Relaxed point defects in SeS3P2Br2Zn8 (P1)

Each is one defect in a periodic cell, named by the atoms that it adds and removes. Nearby atoms may have rearranged, and its site needn't be the most stable one. Unless it was free, the lattice is the bulk crystal's, which may come from another functional.

P in place of one Se atom (Br20P21S30Se9Zn80, charge -1), relaxed in r2SCAN:
160
Lattice="15.8452 0.004 0.0056 7.9163 -6.8061 -12.944 -7.9214 13.5839 -6.4601" pbc="T T T"
Zn 5.986 1.946 -17.078
Zn 13.899 1.954 -17.076
Zn 3.73 5.833 -17.129
Zn 11.649 5.835 -17.125
Zn 0.236 5.832 -16.966
Zn 8.156 5.819 -16.957
Zn 9.832 2.26 -16.658
Zn 17.772 2.264 -16.665
P 15.837 1.15 -16.169
S 3.951 1.169 -16.177
P 7.907 1.154 -16.155
S 11.876 1.179 -16.177
S 2.018 4.541 -16.169
Br 5.907 4.511 -16.155
S 9.943 4.544 -16.164
P 7.912 7.942 -16.164
P -0.009 7.952 -16.167
S 3.949 7.974 -16.176
S 11.871 7.975 -16.173
Br 13.835 4.507 -16.148
Zn 17.936 -2.028 -13.856
Zn 7.672 0.835 -13.88
Zn 15.617 1.033 -13.896
Zn 4.189 7.727 -13.859
Zn 12.118 7.738 -13.857
Zn -0.231 7.83 -13.9
Zn 7.691 7.823 -13.894
Zn 9.887 -1.932 -13.821
Zn 4.203 0.908 -13.843
Zn 12.101 0.925 -13.84
Zn 2.091 4.766 -13.85
Zn 10.022 4.75 -13.84
Zn 13.73 -2.328 -13.46
Zn 5.94 -2.242 -13.367
Zn 5.818 4.446 -13.448
Zn 13.738 4.466 -13.444
P 11.864 -1.157 -12.961
S 5.933 2.204 -12.964
Br 9.919 -4.578 -12.921
S 13.84 -4.587 -12.941
Br 17.818 -4.551 -12.925
S 21.745 -4.564 -12.94
P 7.924 -1.226 -12.931
Se 15.837 -1.207 -12.921
P 19.805 -1.162 -12.938
S 13.847 2.212 -12.936
Br 1.981 2.257 -12.927
Br 9.949 2.28 -12.927
Se -0.005 5.592 -12.917
Se 7.921 5.587 -12.917
P 3.963 5.662 -12.931
P 11.885 5.676 -12.927
S -2.002 9.011 -12.93
Br 1.992 9.048 -12.918
S 5.919 9.012 -12.934
Br 9.91 9.054 -12.918
Zn 3.748 -0.977 -10.677
Zn 11.641 -0.971 -10.694
Zn 8.193 -0.925 -10.69
Zn 6.015 1.929 -10.652
Zn 3.738 5.832 -10.66
Zn 11.653 5.838 -10.658
Zn 5.98 -4.815 -10.63
Zn 13.9 -4.834 -10.615
Zn 13.905 1.956 -10.612
Zn -1.938 8.754 -10.608
Zn 5.983 8.756 -10.608
Zn 16.079 -0.968 -10.496
Zn 0.238 5.823 -10.493
Zn 8.155 5.825 -10.492
Zn 9.834 -4.494 -10.233
Zn 17.761 -4.519 -10.207
Zn 1.935 2.257 -10.208
Zn 9.84 2.265 -10.234
Zn 1.921 9.067 -10.209
Zn 9.845 9.073 -10.201
Br 5.872 -2.306 -9.66
Br 13.843 -2.289 -9.685
S 9.936 -2.233 -9.707
S 17.861 -2.245 -9.701
P 7.93 1.133 -9.696
S 3.966 1.176 -9.72
S 11.882 1.176 -9.717
P 15.841 1.156 -9.699
S 2.026 4.541 -9.704
Br 5.914 4.511 -9.682
S 9.944 4.548 -9.703
Br 13.835 4.512 -9.683
P -0.004 7.946 -9.697
S 3.954 7.978 -9.705
P 7.918 7.95 -9.696
S 11.877 7.981 -9.7
Br -2.008 11.3 -9.674
S 2.024 11.342 -9.695
Br 5.913 11.302 -9.676
S 9.944 11.348 -9.69
Zn 10.007 -2.013 -7.413
Zn 17.932 -2.011 -7.389
Zn 4.192 0.933 -7.403
Zn 12.112 0.937 -7.401
Zn 7.693 1.032 -7.437
Zn 15.616 1.042 -7.429
Zn 2.091 4.775 -7.385
Zn 10.012 4.774 -7.389
Zn 4.191 7.733 -7.382
Zn 12.114 7.729 -7.377
Zn -0.224 7.827 -7.425
Zn 7.695 7.834 -7.424
Zn -5.832 11.575 -7.376
Zn 2.095 11.567 -7.377
Zn 5.808 -2.32 -7.018
Zn 13.731 -2.314 -6.996
Zn 5.817 4.47 -6.99
Zn 13.741 4.475 -6.972
Zn -2.099 11.259 -6.973
Zn 5.821 11.274 -6.97
Se 7.915 -1.207 -6.45
P 3.953 -1.126 -6.46
P 11.87 -1.124 -6.463
S 5.918 2.215 -6.469
S 13.841 2.216 -6.468
Br 1.99 2.259 -6.466
Br 9.916 2.263 -6.452
Se -0.002 5.591 -6.455
P 3.961 5.668 -6.462
P 11.875 5.666 -6.456
S -2 9.005 -6.467
S 5.922 9.015 -6.462
Br 1.993 9.056 -6.459
Br 9.912 9.056 -6.451
P -3.957 12.457 -6.455
P 3.957 12.466 -6.452
Se 15.836 -1.198 -6.447
Se 7.919 5.595 -6.449
Se 0.001 12.384 -6.44
Se 7.92 12.397 -6.441
Zn 3.73 -0.946 -4.194
Zn 11.654 -0.944 -4.194
Zn 3.727 5.842 -4.189
Zn 11.686 5.83 -4.176
Zn 5.982 1.965 -4.142
Zn 13.91 1.993 -4.131
Zn 8.16 -0.961 -4.033
Zn 16.082 -0.949 -4.024
Zn 0.24 5.838 -4.015
Zn 8.163 5.832 -4.021
Zn 1.92 2.305 -3.725
Zn 9.846 2.277 -3.736
Br -2.013 4.51 -3.253
P -0.003 1.165 -3.227
S 3.953 1.191 -3.235
P 7.917 1.157 -3.228
S 11.879 1.191 -3.233
Br 5.926 4.511 -3.223
S 2.035 4.566 -3.231
S 9.948 4.553 -3.232
Zn 7.695 1.043 -0.957
Zn 4.172 0.953 -0.906
Zn 12.124 0.958 -0.905
Zn -0.233 1.074 -0.949

P in place of one S atom (Br20P21S29Se10Zn80, charge -1), relaxed in r2SCAN:
160
Lattice="15.8452 0.004 0.0056 7.9163 -6.8061 -12.944 -7.9214 13.5839 -6.4601" pbc="T T T"
Zn 5.99 1.967 -17.071
Zn 13.906 1.962 -17.07
Zn 11.657 5.835 -17.124
Zn 3.716 5.945 -17.138
Zn 8.151 5.833 -16.952
Zn 0.274 5.847 -16.945
Zn 9.843 2.272 -16.667
Zn 17.756 2.279 -16.666
P 7.921 1.139 -16.168
P 15.836 1.144 -16.163
S 3.952 1.178 -16.183
S 11.876 1.177 -16.171
S 2.033 4.529 -16.183
Br 5.96 4.466 -16.152
S 9.948 4.546 -16.168
P -0.017 7.972 -16.171
P 3.966 8.003 -16.18
P 7.935 7.97 -16.187
S 11.881 7.975 -16.171
Br 13.832 4.503 -16.145
Zn 17.932 -2.016 -13.854
Zn 4.188 0.948 -13.861
Zn 7.69 1.034 -13.899
Zn 15.617 1.035 -13.892
Zn 2.13 4.806 -13.879
Zn 10.011 4.783 -13.853
Zn 4.223 7.701 -13.943
Zn 12.115 7.74 -13.85
Zn -0.222 7.84 -13.902
Zn 7.679 7.842 -13.921
Zn 10.019 -2.046 -13.845
Zn 12.113 0.929 -13.846
Zn 5.815 -2.319 -13.457
Zn 5.809 4.487 -13.476
Zn 13.751 4.482 -13.452
Zn 13.735 -2.34 -13.445
S 13.863 -4.585 -12.968
Br 9.895 -4.536 -12.99
S 21.762 -4.574 -12.948
Br 17.843 -4.529 -12.94
Se 7.919 -1.201 -12.925
Se 15.838 -1.202 -12.918
P 3.956 -1.121 -12.94
P 11.882 -1.133 -12.921
S 5.921 2.225 -12.944
S 13.843 2.22 -12.934
Br 1.99 2.262 -12.929
Br 9.913 2.261 -12.925
Se 0.009 5.591 -12.926
Se 7.922 5.601 -12.919
P 3.972 5.681 -12.892
P 11.884 5.67 -12.929
S -2.006 9.013 -12.931
S 5.932 9.002 -12.906
Br 1.945 9.073 -12.878
Br 9.923 9.061 -12.918
Zn 3.733 -0.948 -10.669
Zn 11.657 5.845 -10.66
Zn 13.859 -4.887 -10.611
Zn 5.978 -4.838 -10.624
Zn 11.663 -0.975 -10.643
Zn 5.977 1.97 -10.622
Zn 13.908 1.963 -10.607
Zn 3.744 5.838 -10.637
Zn -1.932 8.756 -10.609
Zn 5.996 8.756 -10.605
Zn 8.156 -0.951 -10.495
Zn 16.068 -0.96 -10.488
Zn 0.247 5.84 -10.506
Zn 8.161 5.837 -10.498
Zn 9.902 -4.555 -10.153
Zn 17.779 -4.512 -10.206
Zn 1.923 2.289 -10.218
Zn 9.844 2.274 -10.207
Zn 1.92 9.07 -10.227
Zn 9.845 9.07 -10.209
Br 5.902 -2.27 -9.687
S 9.916 -2.224 -9.712
Br 13.864 -2.219 -9.671
S 17.87 -2.23 -9.704
S 3.953 1.194 -9.71
P 7.906 1.172 -9.702
S 11.877 1.192 -9.71
P 15.849 1.171 -9.7
Br 5.923 4.511 -9.665
Br 13.839 4.52 -9.68
S 2.021 4.555 -9.69
S 9.948 4.554 -9.703
P -0.004 7.951 -9.685
S 3.958 7.991 -9.693
P 7.924 7.951 -9.68
S 11.881 7.983 -9.698
Br -2.001 11.301 -9.693
S 2.025 11.343 -9.689
Br 5.917 11.31 -9.665
S 9.941 11.345 -9.708
Zn 10.015 -2.034 -7.406
Zn 17.933 -2.011 -7.385
Zn 4.19 0.943 -7.388
Zn 12.113 0.92 -7.392
Zn 7.691 1.04 -7.433
Zn 15.616 1.038 -7.432
Zn 2.096 4.78 -7.377
Zn 10.014 4.777 -7.387
Zn 4.196 7.742 -7.379
Zn 12.115 7.739 -7.376
Zn -0.229 7.829 -7.42
Zn 7.702 7.833 -7.413
Zn -5.834 11.571 -7.396
Zn 2.094 11.58 -7.374
Zn 5.819 -2.316 -6.985
Zn 13.736 -2.345 -7.002
Zn 5.818 4.476 -6.976
Zn 13.74 4.472 -6.983
Zn -2.104 11.268 -6.979
Zn 5.833 11.281 -6.963
Se 7.921 -1.192 -6.458
Se 15.837 -1.195 -6.452
P 3.957 -1.122 -6.469
P 11.879 -1.139 -6.463
S 5.92 2.221 -6.465
S 13.839 2.216 -6.471
Br 1.991 2.266 -6.46
Br 9.915 2.263 -6.461
P 3.962 5.677 -6.45
P 11.881 5.669 -6.458
S -1.996 9.009 -6.459
S 5.928 9.018 -6.453
P -3.969 12.436 -6.465
P 3.964 12.468 -6.45
Se -0.003 5.587 -6.445
Se 7.923 5.592 -6.441
Br 9.912 9.05 -6.45
Br 1.995 9.058 -6.445
Se 0.001 12.389 -6.443
Se 7.928 12.399 -6.429
Zn 3.735 -0.951 -4.198
Zn 11.654 -0.955 -4.197
Zn 3.739 5.842 -4.18
Zn 11.657 5.85 -4.187
Zn 5.985 1.962 -4.138
Zn 13.91 1.962 -4.146
Zn 8.164 -0.964 -4.035
Zn 16.079 -0.955 -4.031
Zn 0.247 5.829 -4.021
Zn 8.161 5.832 -4.017
Zn 1.933 2.271 -3.726
Zn 9.848 2.277 -3.74
P -0.004 1.16 -3.235
S 3.961 1.182 -3.24
P 7.924 1.157 -3.24
S 11.881 1.189 -3.242
Br -2.008 4.512 -3.217
Br 5.921 4.516 -3.217
S 2.029 4.551 -3.226
S 9.951 4.554 -3.229
Zn -0.208 1.049 -0.958
Zn 7.697 1.044 -0.969
Zn 4.198 0.932 -0.898
Zn 12.118 0.95 -0.917
